Relaxed surfaces of Cu3SbS4 (I-42m)

Miller indices refer to the conventional cell with roughly a = 5.3 Å, c = 10.6 Å. A slab's termination, or an adsorbate's site, needn't be the most stable one. Unless it was free, the lattice is the bulk crystal's, which may come from another functional.

A (102) slab (18 Cu, 24 S and 6 Sb atoms), relaxed in PBEsol:
48
Lattice="5.3398 0 0 0 15.0653 0 0 0 23.952" pbc="T T F"
Sb 0.273 3.727 7.051
S 3.991 1.913 7.231
S 3.982 5.537 7.24
S 4.083 9.328 7.28
S 4.16 13.234 7.252
Cu 5.05 0.066 7.745
Cu 4.904 11.309 7.799
Cu 4.967 7.384 7.859
S 1.532 0 8.989
Cu 2.808 13.177 9.002
Cu 2.746 1.939 9.105
Cu 2.751 5.48 9.108
S 1.294 11.484 9.128
S 1.349 7.262 9.2
Sb 2.649 9.37 9.209
S 1.374 3.712 9.291
S 4.09 5.602 10.942
S 3.93 1.948 11.046
Cu 5.314 3.72 11.044
Cu 0.034 7.485 11.032
Cu 0.052 11.283 11.012
S 3.91 13.018 11.014
Sb 0.034 15.013 10.985
S 4.147 9.383 11.187
S 1.477 11.247 12.765
Cu 2.644 1.844 12.908
S 1.26 3.617 12.906
S 1.24 7.611 12.938
Cu 2.722 9.347 12.94
Cu 2.704 13.144 12.92
Sb 2.704 5.617 12.967
S 1.421 15.027 13.01
S 4.044 1.852 14.661
Sb 5.318 11.259 14.743
Cu 0.081 0.084 14.844
Cu 0.076 3.625 14.847
S 3.964 9.146 14.823
S 4.019 13.367 14.752
S 4.202 5.565 14.963
Cu 0.138 7.452 14.95
Cu 2.297 13.245 16.093
Cu 2.38 5.499 16.207
Cu 2.234 9.321 16.153
S 1.312 0.027 16.712
S 1.321 3.652 16.721
S 1.49 7.395 16.7
S 1.414 11.301 16.672
Sb 2.943 1.837 16.901

A (112) slab (12 Cu, 16 S and 4 Sb atoms), relaxed in PBEsol with the first 16 atoms held:
32
Lattice="6.518 0 0 0 7.5516 0 0 0 24.3363" pbc="T T F"
S 0.985 1.763 10.218
S 4.468 3.776 10.223
S 0.985 5.789 10.218
S 4.323 0 10.427
Cu 2.144 0 11.041
Cu 5.403 1.888 11.041
Sb 2.144 3.776 11.041
Cu 5.403 5.664 11.041
S 2.281 0 13.301
S 5.316 2.013 13.295
S 5.316 5.538 13.295
S 2.135 3.776 13.505
Sb 6.474 0 14.119
Cu 3.215 1.888 14.119
Cu 6.474 3.776 14.119
Cu 3.215 5.664 14.119
S 0.094 0 7.215
S 3.179 1.987 7.216
S 3.179 5.564 7.216
S 6.512 3.776 7.377
Cu 1.028 1.924 7.933
Cu 4.393 3.776 7.926
Cu 1.028 5.627 7.933
Sb 4.316 0 7.955
S 3.205 1.868 16.403
S 6.472 3.776 16.404
S 3.205 5.683 16.403
Cu 4.327 0 16.654
S 6.508 0 16.717
Cu 1.041 1.909 16.659
Cu 1.041 5.643 16.659
Sb 4.287 3.776 17.548

A (110) slab (9 Cu, 12 S and 3 Sb atoms), relaxed in PBEsol with the first 8 atoms held:
24
Lattice="6.518 0 0 -2.1435 6.1555 0 0 0 23.8448" pbc="T T F"
S 3.345 2.255 10.916
Cu 3.259 0 11.041
Cu -1.072 3.078 11.041
S -0.985 5.332 11.166
Cu 0 0 12.929
S -0.137 2.26 12.929
Sb 2.187 3.078 12.929
S 2.195 5.542 12.929
S 3.378 2.232 7.227
S -1.002 5.344 7.164
Cu 2.981 0.199 7.782
Cu 5.167 3.275 7.782
Cu 2.305 2.994 8.991
Sb -2.133 6.148 9.138
S 0.103 2.471 9.202
S 2.075 5.246 9.202
S -1.007 5.348 14.692
S 3.4 2.216 14.923
Cu -1.031 3.072 14.87
Cu 1.135 6.119 14.87
Cu 1.904 3.279 16.184
S -0.01 2.316 16.717
S 2.184 5.403 16.717
Sb -1.964 6.028 16.889

A (111) slab (18 Cu, 24 S and 6 Sb atoms), relaxed in PBEsol with the first 19 atoms held:
48
Lattice="7.5516 0 0 -3.7758 11.2769 0 0 0 24.5959" pbc="T T F"
Cu 0 6.271 10.34
Sb 3.776 6.271 10.34
S 3.776 2.013 10.698
S 0 1.929 10.934
Cu 1.888 3.135 11.23
Cu 5.664 3.135 11.23
S -2.013 9.938 11.643
S 2.013 9.938 11.643
Cu 0 0 12.119
Sb 3.776 0 12.119
S 0 7.019 12.477
S 3.776 6.935 12.713
Cu -1.888 8.142 13.009
Cu 1.888 8.142 13.009
S 2.013 3.667 13.422
S 5.538 3.667 13.422
Sb 0 5.006 13.898
Cu 3.776 5.006 13.898
S 0 0.749 14.256
S 0 3.098 7.194
S 3.776 3.14 7.268
Cu 1.89 3.8 8.027
Cu 5.661 3.8 8.027
S -1.759 11.16 8.173
S 1.759 11.16 8.173
Cu 3.776 1.296 8.476
Sb 0 1.117 8.59
S 3.776 8.248 8.993
S 0 8.149 9.192
Cu -1.839 9.306 9.457
Cu 1.839 9.306 9.457
S 1.741 4.934 9.884
S 5.81 4.934 9.884
S 3.776 0.768 14.487
Cu 1.867 1.918 14.867
Cu 5.684 1.918 14.867
Cu 0 9.93 15.074
S -1.877 8.782 15.203
S 1.877 8.782 15.203
Cu -1.9 6.742 16.007
Cu 1.9 6.742 16.007
Sb 3.776 10.247 15.955
S 3.776 5.625 16.081
S 0 5.686 16.346
Cu 0 3.528 16.889
S 1.879 2.38 17.059
S 5.672 2.38 17.059
Sb 3.776 3.759 17.758

A (111) slab (18 Cu, 24 S and 6 Sb atoms), relaxed in PBEsol with the first 20 atoms held:
48
Lattice="7.5516 0 0 -3.7758 11.2769 0 0 0 24.5398" pbc="T T F"
Cu 1.888 1.871 10.284
Cu 5.664 1.871 10.284
S -1.763 8.674 10.698
S 1.763 8.674 10.698
Cu 0 10.013 11.174
Sb 3.776 10.013 11.174
S 3.776 5.755 11.531
S 0 5.671 11.767
Cu -1.888 6.877 12.063
Cu 1.888 6.877 12.063
S 1.763 2.403 12.477
S 5.789 2.403 12.477
Cu 0 3.742 12.953
Sb 3.776 3.742 12.953
S 0 10.761 13.31
S 3.776 10.677 13.546
Cu 1.888 0.607 13.842
Cu 5.664 0.607 13.842
S -2.013 7.41 14.256
S 2.013 7.41 14.256
S -1.87 9.933 7.197
S 1.87 9.933 7.197
Sb 3.776 0.2 7.511
Cu 3.776 10.712 7.982
S 0 7 8.058
S 3.776 6.942 8.288
Cu -1.917 8.095 8.508
Cu 1.917 8.095 8.508
S 1.98 3.701 8.953
S 5.572 3.701 8.953
Sb 0 4.997 9.396
Cu 3.776 5.042 9.356
S 0 0.772 9.77
S 3.776 0.644 9.973
Sb 0 8.761 14.754
Cu 3.776 8.757 14.907
S 0 4.328 15.172
Cu 1.876 5.443 15.157
Cu 5.675 5.443 15.157
S 3.776 4.422 15.519
S 1.903 1.172 16.049
S 5.649 1.172 16.049
Cu 3.776 2.3 16.025
Cu -1.944 10.376 16.792
Cu 1.944 10.376 16.792
Sb 0 2.525 16.876
S 3.776 9.306 17.05
S 0 9.416 17.072

A (321) slab (21 Cu, 28 S and 7 Sb atoms), relaxed in PBEsol with the first 22 atoms held:
56
Lattice="6.518 0 0 2.0997 15.8451 0 0 0 25.0606" pbc="T T F"
S 2.108 12.552 10.587
Cu 5.403 5.528 10.807
S 3.302 6.358 10.881
Sb 2.1 14.945 11.174
S 6.293 15.74 11.369
Cu 3.215 8.517 11.54
Cu 4.331 2.089 11.907
S 7.632 9.287 11.858
S 2.152 2.685 12.053
Cu 7.546 11.506 12.274
S 5.445 12.336 12.348
Sb 2.144 5.078 12.641
S 6.337 5.873 12.835
Cu 5.359 14.495 13.007
S 3.258 15.265 13.325
Cu 6.474 8.067 13.374
S 4.295 8.663 13.52
Cu 1.072 1.639 13.741
S 5.489 2.469 13.815
Sb 4.287 11.057 14.107
S 1.963 11.851 14.302
Cu 5.403 4.629 14.474
S 3.123 7.096 7.017
S 7.808 10.094 7.971
Cu 4.845 6.593 8.135
Sb 4.409 3.943 8.165
Cu 3.141 8.824 8.325
S 2.038 3.681 8.413
Cu 2.337 5.89 8.761
S 5.489 13.157 8.765
Cu 7.273 11.979 8.949
S 6.697 6.577 9.244
S 1.113 0.385 9.481
Sb 6.525 9 9.695
Cu 5.004 15.003 9.731
S 4.183 9.82 9.959
Cu 1.068 2.558 10.088
S 5.43 3.294 10.317
Cu 4.344 12.075 10.32
S 3.317 5.442 14.783
Cu 2.184 14.017 14.928
S 6.484 14.787 14.978
Cu 3.211 7.658 15.25
S 7.598 8.456 15.304
S 2.101 1.927 15.731
Sb 4.461 1.339 15.79
Cu 1.802 4.12 15.755
Cu 7.774 10.59 16.045
Cu 4.98 13.559 16.014
S 5.633 11.377 16.167
S 6.401 4.935 16.483
S 3.024 13.592 16.993
Cu 3.979 10.131 17.079
S 4.234 7.965 17.228
Sb 6.605 7.254 17.254
S 2.474 11.632 17.635

A (323) slab (24 Cu, 32 S and 8 Sb atoms), relaxed in PBEsol with the first 24 atoms held:
64
Lattice="9.9755 0 0 -4.2303 11.1144 0 0 0 25.0984" pbc="T T F"
S -0.662 3.073 10.601
Sb 8.546 0.739 10.785
S 5.806 4.016 10.878
Cu 4.988 1.924 11.127
S 2.007 5.286 11.239
Cu 1.429 3.109 11.468
Cu 7.846 4.295 11.81
S -1.406 6.435 11.788
S 5.055 7.814 11.968
Sb 4.287 5.48 12.151
S 1.547 8.757 12.245
Cu 0.729 6.665 12.493
S -2.252 10.028 12.605
Cu -2.83 7.851 12.835
S 8.541 0.062 13.154
Cu 3.587 9.036 13.176
S 5.026 1.441 13.334
Sb 0.029 10.221 13.518
S 1.519 2.384 13.611
Cu 0.7 0.292 13.859
S 7.695 3.655 13.972
Cu 7.117 1.478 14.201
Cu 3.559 2.663 14.543
S 4.282 4.804 14.521
S 0.888 2.395 7.106
S 7.267 3.532 7.449
Sb 3.213 2.332 7.957
S 3.643 4.703 7.957
Cu 0.404 0.677 8.237
S 0.13 5.626 8.21
Cu -0.668 3.517 8.346
S 6.378 6.866 8.523
Cu 5.787 4.677 8.645
Cu 6.378 2.116 8.744
S 2.894 8.027 9.002
Cu 2.159 5.969 9.073
S -0.661 9.367 9.215
Sb -1.379 7.076 9.404
S 5.823 10.238 9.635
Cu 4.957 8.126 9.698
S 6.217 0.385 10.006
Cu 1.433 9.273 10.019
S 2.85 1.728 10.371
Cu -2.061 10.681 10.397
S 0.917 6.17 14.734
Sb 0.024 3.867 14.883
S 7.147 7.132 15.011
Cu 6.397 4.958 15.264
Cu -0.692 7.52 15.344
S 3.554 8.36 15.366
Cu 2.948 6.165 15.754
S 0.105 9.478 15.985
Cu 2.258 10.001 16.051
S -3.578 10.776 16.063
S 7.206 0.932 16.422
Cu -1.431 10.987 16.367
Sb 5.718 8.436 16.575
Cu 9.361 1.345 16.728
S 3.49 1.923 16.711
S 0.197 3.333 17.238
Cu 2.357 3.796 17.191
S 5.779 4.646 17.429
S 3.771 5.363 17.732
Sb 5.601 2.144 17.901

A (213) slab (18 Cu, 24 S and 6 Sb atoms), relaxed in PBEsol with the first 19 atoms held:
48
Lattice="6.518 0 0 2.1873 11.738 0 0 0 25.9973" pbc="T T F"
S 6.51 10.285 10.84
Cu 7.59 8.302 10.937
S 0.985 0.303 11.1
Cu 4.331 10.124 11.432
S 4.468 2.244 11.633
Cu 5.403 0.208 11.927
S 0.985 4.188 12.156
Sb 2.144 2.03 12.422
S 4.323 5.834 12.82
Cu 5.403 3.852 12.917
S 7.503 7.59 13.08
Cu 2.144 5.673 13.412
S 4.468 9.532 13.613
Cu 5.403 7.495 13.907
S 7.503 11.476 14.136
Sb 2.144 9.317 14.402
S 2.135 1.384 14.8
Cu 5.403 11.139 14.897
S 5.316 3.139 15.06
S 5.426 9.481 7.042
S 2.315 11.193 7.629
S 3.208 1.381 8.24
Cu 6.115 7.937 8.305
Cu 3.619 9.583 8.333
Sb 6.591 11.076 8.489
S 6.555 2.967 8.815
Cu 1.089 1.042 8.933
S 3.246 4.741 9.132
Cu 4.463 2.844 9.433
S 6.708 6.547 9.779
Cu 1.169 4.468 9.897
S 3.163 8.61 10.216
Sb 4.319 6.419 10.446
Cu 6.437 1.205 15.445
S 2.271 4.929 15.56
Cu 3.276 2.917 15.988
S 5.348 6.985 16.135
Cu 3.183 6.751 16.293
Sb 6.492 4.804 16.461
Cu 6.541 8.671 16.837
S 2.209 8.622 16.871
S 5.408 10.518 17.081
Cu 3.235 10.503 17.332
S 6.524 0.643 17.64
S 3.298 2.47 18.177
Cu 1.113 2.465 18.256
Sb 4.286 0.345 18.715
S 6.508 4.282 18.716
